Relaxed crystal structures

Li3B5O8(OH)2 (P41212), relaxed in r2SCAN:
{"group": "P4_12_12", "cell": {"a": 6.821, "c": 14.526}, "sites": [["Li", "4a", 0.1952, 0.1952, 0], ["Li", "8b", 0.1356, 0.8492, 0.843], ["H", "8b", 0.0085, 0.4058, 0.2354], ["B", "4a", 0.9379, 0.9379, 0], ["B", "8b", 0.007, 0.7468, 0.1434], ["B", "8b", 0.24, 0.2512, 0.7725], ["O", "8b", 0.0385, 0.2665, 0.2382], ["O", "8b", 0.0499, 0.3081, 0.7295], ["O", "8b", 0.095, 0.8545, 0.5196], ["O", "8b", 0.1265, 0.1757, 0.5822], ["O", "8b", 0.1983, 0.7215, 0.1207]]}

KLiCrO4 (Cc), relaxed in r2SCAN:
{"group": "Cc", "cell": {"a": 5.329, "b": 9.01, "c": 8.962, "beta": 90.09}, "sites": [["K", "4a", 0, 0.0044, 0], ["Li", "4a", -0.0018, 0.3389, 0.6828], ["Cr", "4a", -0.0038, 0.3305, 0.2918], ["O", "4a", 0.0451, 0.3426, 0.472], ["O", "4a", 0.2681, 0.3238, 0.2071], ["O", "4a", 0.8362, 0.4764, 0.2372], ["O", "4a", 0.8351, 0.1789, 0.2585]]}

K4LiAlO4 (Pbca), relaxed in r2SCAN:
{"group": "Pbca", "cell": {"a": 12.112, "b": 10.534, "c": 10.252}, "sites": [["K", "8c", 0.3025, -0.0782, 0.1931], ["K", "8c", 0.2191, 0.1724, 0.3909], ["K", "8c", 0.0298, 0.7895, 0.1692], ["K", "8c", 0.3915, 0.4105, 0.4456], ["Li", "8c", 0.9544, 0.0658, 0.1178], ["Al", "8c", 0.1439, 0.1251, 0.0942], ["O", "8c", 0.1614, 0.0356, -0.0536], ["O", "8c", 0.0423, 0.2454, 0.0705], ["O", "8c", 0.0835, 0.0302, 0.221], ["O", "8c", 0.2736, 0.1871, 0.1417]]}

K3LiGeO4 (Pbca), relaxed in r2SCAN:
{"group": "Pbca", "cell": {"a": 11.032, "b": 11.103, "c": 9.568}, "sites": [["K", "8c", 0.3068, 0.8786, 0.3275], ["K", "8c", 0.1062, 0.0882, 0.5116], ["K", "8c", 0.0765, 0.7755, 0.1619], ["Li", "8c", 0.8809, 0.101, 0.1187], ["Ge", "8c", 0.1163, 0.0832, 0.1672], ["O", "8c", 0.1784, -0.0214, 1.049], ["O", "8c", 0.0326, 0.1985, 0.0822], ["O", "8c", 0.0036, 0.0087, 0.268], ["O", "8c", 0.2321, 0.1456, 0.2742]]}

K3LiGeO4 (P21/c), relaxed in r2SCAN:
{"group": "P2_1/c", "cell": {"a": 11.406, "b": 9.868, "c": 11.975, "beta": 121.62}, "sites": [["K", "4e", 0.1436, 0.0794, 0.0357], ["K", "4e", 0.1581, 0.0936, 0.5689], ["K", "4e", 0.1917, 0.7429, 0.6592], ["K", "4e", 0.3077, 0.7367, 0.4674], ["K", "4e", 0.346, 0.0882, 0.8897], ["K", "4e", 0.3562, 0.0845, 0.4164], ["Li", "4e", 0.0166, 0.1313, 0.7313], ["Li", "4e", 0.4784, 0.1213, 0.7174], ["Ge", "4e", 0.0263, 0.1154, 0.2414], ["Ge", "4e", 0.4791, 0.1256, 0.2132], ["O", "4e", 0.0426, 0.7148, 0.4029], ["O", "4e", 0.1002, 0.544, 0.2317], ["O", "4e", 0.1139, 0.5303, 0.7364], ["O", "4e", 0.1319, 0.232, 0.3665], ["O", "4e", 0.3691, 0.2334, 0.2354], ["O", "4e", 0.3906, 0.5535, 0.1355], ["O", "4e", 0.3971, 0.5206, 0.6183], ["O", "4e", 0.4579, 0.7353, 0.3608]]}

K2LiVO4 (Pbca), relaxed in r2SCAN:
{"group": "Pbca", "cell": {"a": 10.93, "b": 11.465, "c": 9.101}, "sites": [["K", "8c", 0.1234, 0.0931, 0.5294], ["K", "8c", 0.0778, 0.8041, 0.1745], ["Li", "8c", 0.8769, 0.0779, 0.1529], ["V", "8c", 0.1163, 0.0944, 0.1572], ["O", "8c", 0.1621, 0.9971, 0.0263], ["O", "8c", 0.0246, 0.2016, 0.0865], ["O", "8c", 0.0194, 0.0222, 0.2765], ["O", "8c", 0.2392, 0.1496, 0.2519]]}

K2LiAsO4 (Pbca), relaxed in r2SCAN:
{"group": "Pbca", "cell": {"a": 9.161, "b": 11.971, "c": 9.642}, "sites": [["K", "8c", 0.3014, 0.8627, 0.2729], ["K", "8c", 0.9919, 0.6276, 0.0661], ["Li", "8c", 0.8688, 0.0889, 0.1063], ["As", "8c", 0.1502, 0.0818, 0.1272], ["O", "8c", 0.2543, 0.0078, 0.013], ["O", "8c", 0.0464, 0.1789, 0.046], ["O", "8c", 0.0332, 0.9951, 0.2097], ["O", "8c", 0.2596, 0.1469, 0.2439]]}

K2LiVO4 (Pbca), relaxed in r2SCAN:
{"group": "Pbca", "cell": {"a": 9.105, "b": 11.995, "c": 9.748}, "sites": [["K", "8c", 0.2944, 0.8638, 0.2724], ["K", "8c", 0.9899, 0.6257, 0.0716], ["Li", "8c", 0.8676, 0.0903, 0.1057], ["V", "8c", 0.1496, 0.0837, 0.1227], ["O", "8c", 0.2572, 0.008, 0.0095], ["O", "8c", 0.043, 0.1796, 0.0404], ["O", "8c", 0.0294, 0.9977, 0.2037], ["O", "8c", 0.2574, 0.1485, 0.2437]]}

K2LiAsO4 (P21), relaxed in r2SCAN:
{"group": "P2_1", "cell": {"a": 5.626, "b": 7.774, "c": 6.172, "beta": 113.68}, "sites": [["K", "2a", 0.0928, 0.684, 0.1987], ["K", "2a", 0.4393, 0.8611, 0.8937], ["Li", "2a", 0.3361, 0.4289, 0.5913], ["As", "2a", 0.1687, 0.1425, 0.3802], ["O", "2a", 0.3331, 0.1743, 0.6768], ["O", "2a", 0.1633, 0.3396, 0.2581], ["O", "2a", 0.3162, -0.0013, 0.2712], ["O", "2a", 0.8592, 0.0807, 0.3123]]}

K2LiAsO4 (P21/c), relaxed in PBEsol:
{"group": "P2_1/c", "cell": {"a": 5.633, "b": 8.039, "c": 11.217, "beta": 90.49}, "sites": [["K", "4e", 0.247, 0.9315, 0.0896], ["K", "4e", 0.2343, 0.1105, 0.4221], ["Li", "4e", 0.1894, 0.6851, 0.2996], ["As", "4e", 0.299, 0.4004, 0.2096], ["O", "4e", 0.252, 0.445, 0.3577], ["O", "4e", 0.23, 0.5792, 0.1344], ["O", "4e", 0.1275, 0.2395, 0.1617], ["O", "4e", 0.5891, 0.3554, 0.1873]]}

K2LiAsO4 (P212121), relaxed in PBEsol:
{"group": "P2_12_12_1", "cell": {"a": 5.625, "b": 8.047, "c": 11.226}, "sites": [["K", "4a", 0.2492, 0.1818, 0.09], ["K", "4a", 0.237, 0.3608, 0.4224], ["Li", "4a", 0.1884, 0.9357, 0.2995], ["As", "4a", 0.2983, 0.6508, 0.2097], ["O", "4a", 0.2484, 0.6953, 0.3577], ["O", "4a", 0.2316, 0.8295, 0.1343], ["O", "4a", 0.1285, 0.4898, 0.1616], ["O", "4a", 0.5892, 0.6055, 0.1875]]}

K2LiAsO4 (P21/c), relaxed in PBEsol:
{"group": "P2_1/n", "cell": {"a": 5.626, "b": 7.922, "c": 22.532, "beta": 92.37}, "sites": [["K", "4e", 0.2517, 0.9207, 0.0437], ["K", "4e", 0.2545, 0.1056, 0.2212], ["K", "4e", 0.7543, 0.4147, 0.203], ["K", "4e", 0.7663, 0.5971, 0.0416], ["Li", "4e", 0.2034, 0.6739, 0.1474], ["Li", "4e", 0.8122, 0.1678, 0.1002], ["As", "4e", 0.2943, 0.3849, 0.101], ["As", "4e", 0.714, 0.8857, 0.1499], ["O", "4e", 0.2531, 0.423, 0.1749], ["O", "4e", 0.2391, 0.5752, 0.0668], ["O", "4e", 0.1094, 0.234, 0.072], ["O", "4e", 0.5805, 0.3318, 0.0902], ["O", "4e", 0.7359, 0.9283, 0.0754], ["O", "4e", 0.7966, 0.0685, 0.1854], ["O", "4e", 0.8939, 0.7227, 0.1711], ["O", "4e", 0.4282, 0.8413, 0.1664]]}

K2LiVO4 (P212121), relaxed in PBEsol:
{"group": "P2_12_12_1", "cell": {"a": 5.676, "b": 7.996, "c": 11.211}, "sites": [["K", "4a", 0.2498, 0.1874, 0.0937], ["K", "4a", 0.2344, 0.3632, 0.4225], ["Li", "4a", 0.1896, 0.9378, 0.3038], ["V", "4a", 0.2974, 0.657, 0.2099], ["O", "4a", 0.2532, 0.7005, 0.3594], ["O", "4a", 0.2323, 0.8388, 0.1361], ["O", "4a", 0.1233, 0.4968, 0.1605], ["O", "4a", 0.586, 0.6092, 0.1857]]}

K2LiVO4 (P21/c), relaxed in PBEsol:
{"group": "P2_1/c", "cell": {"a": 5.693, "b": 7.981, "c": 11.196, "beta": 90.64}, "sites": [["K", "4e", 0.2472, 0.9365, 0.0933], ["K", "4e", 0.2304, 0.1122, 0.4217], ["Li", "4e", 0.1909, 0.6867, 0.3039], ["V", "4e", 0.2982, 0.4058, 0.2097], ["O", "4e", 0.2591, 0.4494, 0.3594], ["O", "4e", 0.2301, 0.5879, 0.1361], ["O", "4e", 0.1216, 0.2456, 0.161], ["O", "4e", 0.5853, 0.3581, 0.185]]}

K2LiVO4 (P21/c), relaxed in r2SCAN:
{"group": "P2_1/c", "cell": {"a": 5.702, "b": 7.992, "c": 11.211, "beta": 91.08}, "sites": [["K", "4e", 0.2452, 0.9308, 0.0906], ["K", "4e", 0.2332, 0.108, 0.4211], ["Li", "4e", 0.1932, 0.6821, 0.3032], ["V", "4e", 0.2961, 0.4007, 0.2088], ["O", "4e", 0.2596, 0.4445, 0.3582], ["O", "4e", 0.2307, 0.5836, 0.1359], ["O", "4e", 0.1161, 0.2427, 0.1599], ["O", "4e", 0.5811, 0.3505, 0.1837]]}

K2LiVO4 (P21), relaxed in r2SCAN:
{"group": "P2_1", "cell": {"a": 5.743, "b": 7.619, "c": 6.193, "beta": 113.46}, "sites": [["K", "2a", 0.0818, 0.684, 0.2008], ["K", "2a", 0.4386, 0.836, 0.8862], ["Li", "2a", 0.3321, 0.4145, 0.5996], ["V", "2a", 0.1768, 0.13, 0.375], ["O", "2a", 0.3337, 0.1573, 0.6739], ["O", "2a", 0.1634, 0.3369, 0.2629], ["O", "2a", 0.3338, 0.995, 0.2576], ["O", "2a", 0.8749, 0.0537, 0.3019]]}
